Relaxed surfaces of TlV3O8 (P21/m)

Miller indices refer to the conventional cell with roughly a = 5.0 Å, b = 8.4 Å, c = 7.8 Å, beta = 98.0°. A slab's termination, or an adsorbate's site, needn't be the most stable one. Unless it was free, the lattice is the bulk crystal's, which may come from another functional.

A (10-2) slab (64 O, 8 Tl and 24 V atoms), relaxed in r2SCAN:
96
Lattice="8.4096 0 0 0 11.8359 0 0 0 26.6263" pbc="T T F"
O 4.948 5.574 7.083
O 7.667 5.574 7.083
O 2.102 6.883 7.214
O 5.076 2.984 7.359
O 7.538 2.984 7.359
O 2.102 4.139 7.488
V 6.307 4.456 7.609
V 0.472 6.56 7.922
V 3.733 6.56 7.922
O 0.505 0.73 8.027
O 3.7 0.73 8.027
Tl 6.307 9.887 8.19
O 4.421 7.972 8.32
O 8.194 7.972 8.32
O 6.307 0.996 8.623
V 4.68 1.865 8.594
V 7.935 1.865 8.594
Tl 2.102 10.581 8.764
V 2.102 4.237 9.053
O 6.307 4.541 9.194
O 0.852 5.727 9.376
O 3.353 5.727 9.376
O 0.729 3.111 9.501
O 3.476 3.111 9.501
O 4.948 1.693 10.578
O 7.667 1.693 10.578
O 5.049 10.918 10.564
O 7.565 10.918 10.564
O 2.102 0.536 10.78
V 6.307 0.513 10.947
Tl 6.307 6.222 11.299
V 0.456 2.966 11.434
V 3.749 2.966 11.434
O 2.102 3.802 11.449
O 0.519 8.737 11.36
O 3.686 8.737 11.36
O 6.307 9.029 11.919
V 4.662 9.873 11.908
V 7.952 9.873 11.908
O 4.743 4.092 11.977
O 7.871 4.092 11.977
Tl 2.102 6.585 12.046
V 2.102 0.496 12.374
O 6.307 0.429 12.536
O 0.846 1.889 12.755
O 3.359 1.889 12.755
O 0.743 11.133 12.755
O 3.462 11.133 12.755
O 5.05 7.137 13.871
O 7.564 7.137 13.871
O 4.948 9.729 13.871
O 7.667 9.729 13.871
O 2.102 8.597 14.091
V 6.307 8.53 14.252
Tl 6.307 2.44 14.581
O 0.538 4.934 14.649
O 3.667 4.934 14.649
V 0.457 10.989 14.718
V 3.747 10.989 14.718
O 2.102 11.832 14.708
O 6.307 5.224 15.177
V 4.661 6.06 15.192
V 7.954 6.06 15.192
O 4.723 0.289 15.267
O 7.891 0.289 15.267
Tl 2.102 2.804 15.327
V 2.102 8.513 15.679
O 6.307 8.489 15.847
O 0.743 7.332 16.048
O 3.462 7.332 16.048
O 0.844 9.944 16.063
O 3.361 9.944 16.063
O 4.934 5.915 17.126
O 7.68 5.915 17.126
O 5.057 3.299 17.251
O 7.557 3.299 17.251
O 2.102 4.485 17.432
V 6.307 4.789 17.573
Tl 6.307 10.281 17.862
V 0.475 7.161 18.032
V 3.73 7.161 18.032
O 2.102 8.03 18.004
O 0.216 1.054 18.306
O 3.989 1.054 18.306
Tl 2.102 10.974 18.437
O 4.71 8.296 18.599
O 7.905 8.296 18.599
V 4.676 2.466 18.705
V 7.938 2.466 18.705
V 2.102 4.569 19.018
O 6.307 4.886 19.139
O 0.872 6.042 19.268
O 3.333 6.042 19.268
O 6.307 2.142 19.412
O 0.743 3.451 19.543
O 3.462 3.451 19.543
